Relaxed crystal structures

CuInSnSe4 (I-4), relaxed in HSE06+D3:
{"group": "I-4", "cell": {"a": 5.649, "c": 11.137}, "sites": [["Cu", "2a", 0, 0, 0], ["In", "2b", 0, 0, 0.5], ["Sn", "2c", 0, 0.5, 0.25], ["Se", "8g", 0.2153, 0.2601, 0.8666]]}
